Relaxed structures from a DFT study of the aqueous cleavage of the Ga-N bond of Ga(OH)2(H2O)-NHGa(OH)2(H2O) (a cluster model of GaN) by water; 3 further explicit waters, hydrolysis

They can include metastable forms and fragments. Learned potentials proposed many of the starting structures.

The reactants' complex (2 Ga, 17 H, 1 N and 10 O atoms, singlet), relaxed in B3LYP-D4 in a continuum of water:
30
pbc="F F F"
O -0.234 -0.108 3.06
Ga -0.841 0.241 1.351
O -2.409 1.179 1.139
O -1.092 -1.482 0.527
N 0.59 1.225 0.465
Ga 1.213 0.81 -1.366
O -2.27 2.463 -1.309
O -0.344 0.783 -2.398
O 2.444 2.074 -1.924
O 2.046 -0.849 -1.399
O -1.97 -1.248 -1.9
O 1.958 -1.689 2.898
O 1.207 -2.614 0.413
H -0.907 -0.528 3.617
H -3.194 0.63 1.283
H -0.21 -2.007 0.47
H -1.478 -1.431 -0.413
H 0.314 2.214 0.461
H -1.586 1.912 -1.753
H -0.157 0.906 -3.341
H -2.386 2.024 -0.434
H 2.063 2.965 -1.932
H 3.01 -0.762 -1.449
H 1.415 1.18 1.074
H -1.391 -0.474 -2.16
H -2.879 -0.91 -1.922
H 1.178 -1.081 3.01
H 2.734 -1.11 2.904
H 1.577 -2.327 1.284
H 1.598 -1.985 -0.257

The products' complex (2 Ga, 17 H, 1 N and 10 O atoms, singlet), relaxed in B3LYP-D4 in a continuum of water:
30
pbc="F F F"
O -0.733 -2.882 -3.076
Ga -0.369 -1.59 -1.812
O 0.985 -0.481 -2.422
O 0.031 -2.229 -0.109
N -1.947 -0.401 -1.542
Ga -0.091 1.013 1.624
O -1.238 0.087 2.736
O 0.916 2.42 2.286
O 1.181 -0.368 1.175
O -0.984 1.638 0.131
O -2.211 -2.122 1.502
O 2.175 3.221 -0.001
O 2.734 0.587 -0.676
H -1.275 -3.598 -2.71
H 1.356 -0.785 -3.263
H 0.735 -1.164 0.677
H -2.718 -0.889 -1.076
H -2.31 -0.026 -2.424
H -1.957 0.647 3.064
H 1.506 2.149 3.006
H 1.869 -0.009 0.518
H -0.789 -2.332 0.43
H -0.432 2.248 -0.38
H -1.661 0.402 -0.935
H -1.896 -1.321 2
H -2.32 -2.812 2.173
H 2.959 3.763 0.173
H 1.792 3.015 0.891
H 2.126 0.268 -1.396
H 2.566 1.552 -0.566
